Relaxed structures from a DFT study of the reaction Cl* + H* → HCl(g) (recombinative desorption) at the two atoms of one dimer (Si-Cl and Ge-H) on otherwise Cl-covered Si(001)-2×1

They can include metastable forms and reference structures, such as a clean host or a free molecule. Learned potentials proposed many of the starting structures, and made any amorphous part.

A slab (Cl15GeH33Si111), relaxed in r2SCAN+rVV10 with the first 64 atoms held:
160
Lattice="15.3748 0 0 0 15.3748 0 0 0 25" pbc="T T F"
H 1.922 0.789 6
H 5.766 0.789 6
H 9.609 0.789 6
H 13.453 0.789 6
H 1.922 3.055 6
H 5.766 3.055 6
H 9.609 3.055 6
H 13.453 3.055 6
H 1.922 4.633 6
H 5.766 4.633 6
H 9.609 4.633 6
H 13.453 4.633 6
H 1.922 6.899 6
H 5.766 6.899 6
H 9.609 6.899 6
H 13.453 6.899 6
H 1.922 8.476 6
H 5.766 8.476 6
H 9.609 8.476 6
H 13.453 8.476 6
H 1.922 10.742 6
H 5.766 10.742 6
H 9.609 10.742 6
H 13.453 10.742 6
H 1.922 12.32 6
H 5.766 12.32 6
H 9.609 12.32 6
H 13.453 12.32 6
H 1.922 14.586 6
H 5.766 14.586 6
H 9.609 14.586 6
H 13.453 14.586 6
Si 1.922 1.922 6.968
Si 5.766 1.922 6.968
Si 9.609 1.922 6.968
Si 13.453 1.922 6.968
Si 1.922 5.766 6.968
Si 5.766 5.766 6.968
Si 9.609 5.766 6.968
Si 13.453 5.766 6.968
Si 1.922 9.609 6.968
Si 5.766 9.609 6.968
Si 9.609 9.609 6.968
Si 13.453 9.609 6.968
Si 1.922 13.453 6.968
Si 5.766 13.453 6.968
Si 9.609 13.453 6.968
Si 13.453 13.453 6.968
Si 0 1.922 8.327
Si 3.844 1.922 8.327
Si 7.687 1.922 8.327
Si 11.531 1.922 8.327
Si 0 5.766 8.327
Si 3.844 5.766 8.327
Si 7.687 5.766 8.327
Si 11.531 5.766 8.327
Si 0 9.609 8.327
Si 3.844 9.609 8.327
Si 7.687 9.609 8.327
Si 11.531 9.609 8.327
Si 0 13.453 8.327
Si 3.844 13.453 8.327
Si 7.687 13.453 8.327
Si 11.531 13.453 8.327
Si 3.875 0 9.684
Si 7.658 0 9.685
Si 11.562 0 9.684
Si 15.344 0 9.684
Si 3.875 3.844 9.684
Si 7.656 3.843 9.684
Si 11.56 3.843 9.683
Si 15.344 3.844 9.684
Si 3.875 7.687 9.684
Si 7.658 7.687 9.685
Si 11.561 7.687 9.684
Si 15.344 7.688 9.684
Si 3.875 11.531 9.684
Si 7.655 11.532 9.684
Si 11.56 11.532 9.683
Si 15.344 11.531 9.684
Si 1.923 0 10.963
Si 9.611 0 10.967
Si 1.923 3.844 10.963
Si 9.607 3.843 10.963
Si 1.923 7.688 10.963
Si 9.61 7.687 10.966
Si 1.922 11.532 10.963
Si 9.607 11.532 10.963
Si 5.766 0 11.119
Si 13.453 0 11.119
Si 5.765 3.845 11.12
Si 13.451 3.842 11.118
Si 5.767 7.687 11.12
Si 13.452 7.687 11.119
Si 5.765 11.53 11.121
Si 13.451 11.532 11.118
Si 1.923 1.922 12.285
Si 9.612 1.923 12.289
Si 1.924 5.766 12.286
Si 9.612 5.763 12.284
Si 1.924 9.609 12.285
Si 9.612 9.612 12.284
Si 1.923 13.453 12.286
Si 9.611 13.452 12.289
Si 5.766 1.922 12.516
Si 13.453 1.921 12.516
Si 5.768 5.767 12.52
Si 13.449 5.764 12.514
Si 5.768 9.608 12.52
Si 13.449 9.611 12.514
Si 5.766 13.453 12.516
Si 13.453 13.453 12.516
Si 0.094 1.921 13.766
Si 3.752 1.922 13.767
Si 7.781 1.922 13.768
Si 11.441 1.919 13.772
Si 0.09 5.762 13.76
Si 3.75 5.768 13.771
Si 7.785 5.766 13.768
Si 11.435 5.758 13.764
Si 0.091 9.612 13.76
Si 3.75 9.607 13.771
Si 7.785 9.609 13.769
Si 11.435 9.617 13.764
Si 0.093 13.453 13.767
Si 3.752 13.453 13.768
Si 7.781 13.453 13.768
Si 11.441 13.456 13.772
Si 0.713 0 14.98
Si 3.132 0 14.981
Si 8.399 0 14.981
Si 10.818 0 14.983
Si 0.712 3.844 14.978
Si 3.131 3.844 14.98
Si 8.402 3.842 14.98
Si 10.821 3.843 14.976
Si 0.698 7.687 14.97
Si 3.118 7.687 14.986
Si 8.384 7.687 14.995
Ge 10.832 7.687 15.045
Si 0.712 11.53 14.978
Si 3.132 11.531 14.981
Si 8.403 11.533 14.98
Si 10.822 11.532 14.976
H 11.368 7.687 16.477
Cl 0.008 0 16.914
Cl 3.835 0.001 16.916
Cl 7.695 -0.001 16.916
Cl 11.519 0 16.92
Cl 0.009 3.844 16.913
Cl 3.834 3.843 16.916
Cl 7.701 3.843 16.917
Cl 11.522 3.894 16.915
Cl 3.798 7.688 16.929
Cl 7.606 7.687 16.904
Cl 15.324 7.687 16.891
Cl 0.01 11.53 16.914
Cl 3.833 11.533 16.916
Cl 7.701 11.531 16.917
Cl 11.523 11.482 16.915

A slab (Cl14GeH32Si111), relaxed in r2SCAN+rVV10 with the first 64 atoms held:
158
Lattice="15.3748 0 0 0 15.3748 0 0 0 25" pbc="T T F"
H 1.922 0.789 6
H 5.766 0.789 6
H 9.609 0.789 6
H 13.453 0.789 6
H 1.922 3.055 6
H 5.766 3.055 6
H 9.609 3.055 6
H 13.453 3.055 6
H 1.922 4.633 6
H 5.766 4.633 6
H 9.609 4.633 6
H 13.453 4.633 6
H 1.922 6.899 6
H 5.766 6.899 6
H 9.609 6.899 6
H 13.453 6.899 6
H 1.922 8.476 6
H 5.766 8.476 6
H 9.609 8.476 6
H 13.453 8.476 6
H 1.922 10.742 6
H 5.766 10.742 6
H 9.609 10.742 6
H 13.453 10.742 6
H 1.922 12.32 6
H 5.766 12.32 6
H 9.609 12.32 6
H 13.453 12.32 6
H 1.922 14.586 6
H 5.766 14.586 6
H 9.609 14.586 6
H 13.453 14.586 6
Si 1.922 1.922 6.968
Si 5.766 1.922 6.968
Si 9.609 1.922 6.968
Si 13.453 1.922 6.968
Si 1.922 5.766 6.968
Si 5.766 5.766 6.968
Si 9.609 5.766 6.968
Si 13.453 5.766 6.968
Si 1.922 9.609 6.968
Si 5.766 9.609 6.968
Si 9.609 9.609 6.968
Si 13.453 9.609 6.968
Si 1.922 13.453 6.968
Si 5.766 13.453 6.968
Si 9.609 13.453 6.968
Si 13.453 13.453 6.968
Si 0 1.922 8.327
Si 3.844 1.922 8.327
Si 7.687 1.922 8.327
Si 11.531 1.922 8.327
Si 0 5.766 8.327
Si 3.844 5.766 8.327
Si 7.687 5.766 8.327
Si 11.531 5.766 8.327
Si 0 9.609 8.327
Si 3.844 9.609 8.327
Si 7.687 9.609 8.327
Si 11.531 9.609 8.327
Si 0 13.453 8.327
Si 3.844 13.453 8.327
Si 7.687 13.453 8.327
Si 11.531 13.453 8.327
Si 3.877 0 9.686
Si 7.66 0 9.686
Si 11.562 0 9.685
Si 15.346 0 9.682
Si 3.872 3.844 9.684
Si 7.652 3.842 9.679
Si 11.562 3.843 9.684
Si 15.338 3.845 9.687
Si 3.873 7.687 9.683
Si 7.664 7.687 9.684
Si 11.569 7.687 9.684
Si 15.342 7.687 9.684
Si 3.872 11.531 9.684
Si 7.652 11.533 9.68
Si 11.562 11.531 9.684
Si 15.338 11.53 9.687
Si 1.923 0 10.963
Si 9.611 0 10.969
Si 1.919 3.843 10.963
Si 9.602 3.837 10.954
Si 1.921 7.687 10.962
Si 9.617 7.688 10.965
Si 1.919 11.531 10.963
Si 9.603 11.538 10.954
Si 5.77 0 11.122
Si 13.456 0 11.117
Si 5.765 3.842 11.118
Si 13.447 3.851 11.129
Si 5.77 7.687 11.111
Si 13.457 7.687 11.126
Si 5.765 11.533 11.118
Si 13.447 11.523 11.128
Si 1.923 1.922 12.286
Si 9.614 1.924 12.289
Si 1.92 5.765 12.284
Si 9.648 5.757 12.28
Si 1.92 9.609 12.284
Si 9.648 9.618 12.28
Si 1.923 13.453 12.286
Si 9.614 13.451 12.289
Si 5.77 1.923 12.521
Si 13.455 1.921 12.514
Si 5.764 5.77 12.51
Si 13.432 5.773 12.534
Si 5.764 9.604 12.51
Si 13.432 9.602 12.534
Si 5.77 13.451 12.52
Si 13.455 13.453 12.513
Si 0.094 1.922 13.767
Si 3.752 1.921 13.766
Si 7.786 1.926 13.774
Si 11.446 1.924 13.769
Si 7.781 5.743 13.76
Si 0.088 5.767 13.763
Si 3.75 5.766 13.766
Si 11.424 5.836 13.809
Si 11.424 9.539 13.809
Si 0.088 9.608 13.763
Si 3.75 9.609 13.766
Si 7.782 9.63 13.759
Si 7.786 13.448 13.774
Si 0.094 13.452 13.767
Si 3.752 13.453 13.766
Si 11.446 13.451 13.769
Si 8.778 7.687 14.573
Si 0.714 0 14.98
Si 3.133 0 14.98
Si 8.407 0 14.984
Si 10.828 0 14.979
Si 0.713 3.846 14.978
Si 3.132 3.843 14.978
Si 8.443 3.843 14.982
Si 10.86 3.867 14.964
Si 0.709 7.687 14.977
Si 3.131 7.687 14.979
Si 0.713 11.528 14.978
Si 3.132 11.532 14.978
Si 8.443 11.531 14.982
Si 10.86 11.508 14.964
Ge 11.041 7.687 15.397
Cl 0.012 -0.001 16.916
Cl 3.839 0 16.914
Cl 7.707 -0.001 16.921
Cl 11.528 0 16.916
Cl 0.02 3.843 16.917
Cl 3.838 3.844 16.913
Cl 7.727 3.898 16.914
Cl 11.546 3.872 16.909
Cl 3.855 7.687 16.91
Cl 15.354 7.687 16.905
Cl 0.019 11.53 16.916
Cl 3.838 11.532 16.913
Cl 7.727 11.476 16.914
Cl 11.547 11.503 16.909

A slab (Cl14GeH32Si111), relaxed in r2SCAN+rVV10 with the first 64 atoms held:
158
Lattice="15.3748 0 0 0 15.3748 0 0 0 25" pbc="T T F"
H 1.922 0.789 6
H 5.766 0.789 6
H 9.609 0.789 6
H 13.453 0.789 6
H 1.922 3.055 6
H 5.766 3.055 6
H 9.609 3.055 6
H 13.453 3.055 6
H 1.922 4.633 6
H 5.766 4.633 6
H 9.609 4.633 6
H 13.453 4.633 6
H 1.922 6.899 6
H 5.766 6.899 6
H 9.609 6.899 6
H 13.453 6.899 6
H 1.922 8.476 6
H 5.766 8.476 6
H 9.609 8.476 6
H 13.453 8.476 6
H 1.922 10.742 6
H 5.766 10.742 6
H 9.609 10.742 6
H 13.453 10.742 6
H 1.922 12.32 6
H 5.766 12.32 6
H 9.609 12.32 6
H 13.453 12.32 6
H 1.922 14.586 6
H 5.766 14.586 6
H 9.609 14.586 6
H 13.453 14.586 6
Si 1.922 1.922 6.968
Si 5.766 1.922 6.968
Si 9.609 1.922 6.968
Si 13.453 1.922 6.968
Si 1.922 5.766 6.968
Si 5.766 5.766 6.968
Si 9.609 5.766 6.968
Si 13.453 5.766 6.968
Si 1.922 9.609 6.968
Si 5.766 9.609 6.968
Si 9.609 9.609 6.968
Si 13.453 9.609 6.968
Si 1.922 13.453 6.968
Si 5.766 13.453 6.968
Si 9.609 13.453 6.968
Si 13.453 13.453 6.968
Si 0 1.922 8.327
Si 3.844 1.922 8.327
Si 7.687 1.922 8.327
Si 11.531 1.922 8.327
Si 0 5.766 8.327
Si 3.844 5.766 8.327
Si 7.687 5.766 8.327
Si 11.531 5.766 8.327
Si 0 9.609 8.327
Si 3.844 9.609 8.327
Si 7.687 9.609 8.327
Si 11.531 9.609 8.327
Si 0 13.453 8.327
Si 3.844 13.453 8.327
Si 7.687 13.453 8.327
Si 11.531 13.453 8.327
Si 3.873 0 9.683
Si 7.656 0 9.685
Si 11.558 0 9.686
Si 15.342 0 9.685
Si 3.88 3.845 9.687
Si 7.655 3.842 9.682
Si 11.566 3.841 9.678
Si 15.347 3.843 9.684
Si 3.877 7.687 9.685
Si 7.654 7.687 9.687
Si 11.553 7.687 9.685
Si 15.344 7.687 9.685
Si 3.88 11.529 9.687
Si 7.655 11.532 9.682
Si 11.566 11.533 9.679
Si 15.347 11.531 9.684
Si 9.613 3.832 10.949
Si 9.613 11.543 10.949
Si 1.921 0 10.963
Si 9.607 0 10.97
Si 1.925 3.843 10.963
Si 1.923 7.687 10.962
Si 9.605 7.687 10.974
Si 1.925 11.531 10.963
Si 5.763 0 11.117
Si 13.449 0 11.121
Si 13.453 3.84 11.117
Si 5.771 3.852 11.129
Si 5.764 7.687 11.127
Si 13.446 7.687 11.115
Si 5.771 11.523 11.129
Si 13.453 11.535 11.117
Si 1.921 1.922 12.286
Si 9.604 1.923 12.289
Si 9.576 5.747 12.278
Si 1.924 5.766 12.284
Si 1.924 9.609 12.284
Si 9.576 9.628 12.278
Si 1.921 13.453 12.286
Si 9.604 13.451 12.289
Si 5.763 1.922 12.514
Si 13.449 1.922 12.52
Si 5.784 5.773 12.536
Si 13.455 5.766 12.511
Si 5.784 9.602 12.536
Si 13.455 9.608 12.511
Si 5.763 13.453 12.514
Si 13.449 13.453 12.52
Si 0.091 1.921 13.766
Si 3.75 1.922 13.767
Si 7.773 1.927 13.769
Si 11.433 1.918 13.773
Si 11.436 5.705 13.753
Si 0.094 5.764 13.764
Si 3.753 5.768 13.767
Si 7.796 5.833 13.809
Si 7.796 9.542 13.809
Si 0.094 9.611 13.764
Si 3.753 9.607 13.766
Si 11.436 9.67 13.753
Si 7.773 13.448 13.769
Si 0.092 13.454 13.766
Si 3.75 13.453 13.767
Si 11.433 13.457 13.773
Ge 10.452 7.687 14.63
Si 0.711 0 14.98
Si 3.13 0 14.98
Si 8.39 0 14.979
Si 10.809 0 14.983
Si 0.712 3.842 14.978
Si 3.131 3.846 14.979
Si 10.78 3.823 14.99
Si 8.363 3.864 14.975
Si 0.705 7.687 14.977
Si 3.127 7.688 14.982
Si 0.712 11.532 14.978
Si 3.131 11.529 14.979
Si 8.363 11.511 14.975
Si 10.78 11.552 14.99
Si 8.171 7.687 15.267
Cl 0.006 -0.001 16.915
Cl 3.832 0.001 16.916
Cl 7.689 -0.001 16.915
Cl 11.512 0.001 16.919
Cl 0.005 3.843 16.913
Cl 3.826 3.843 16.917
Cl 7.675 3.864 16.919
Cl 11.495 3.883 16.922
Cl 3.848 7.688 16.912
Cl 15.327 7.687 16.898
Cl 0.005 11.53 16.913
Cl 3.826 11.533 16.917
Cl 7.675 11.509 16.919
Cl 11.496 11.492 16.922
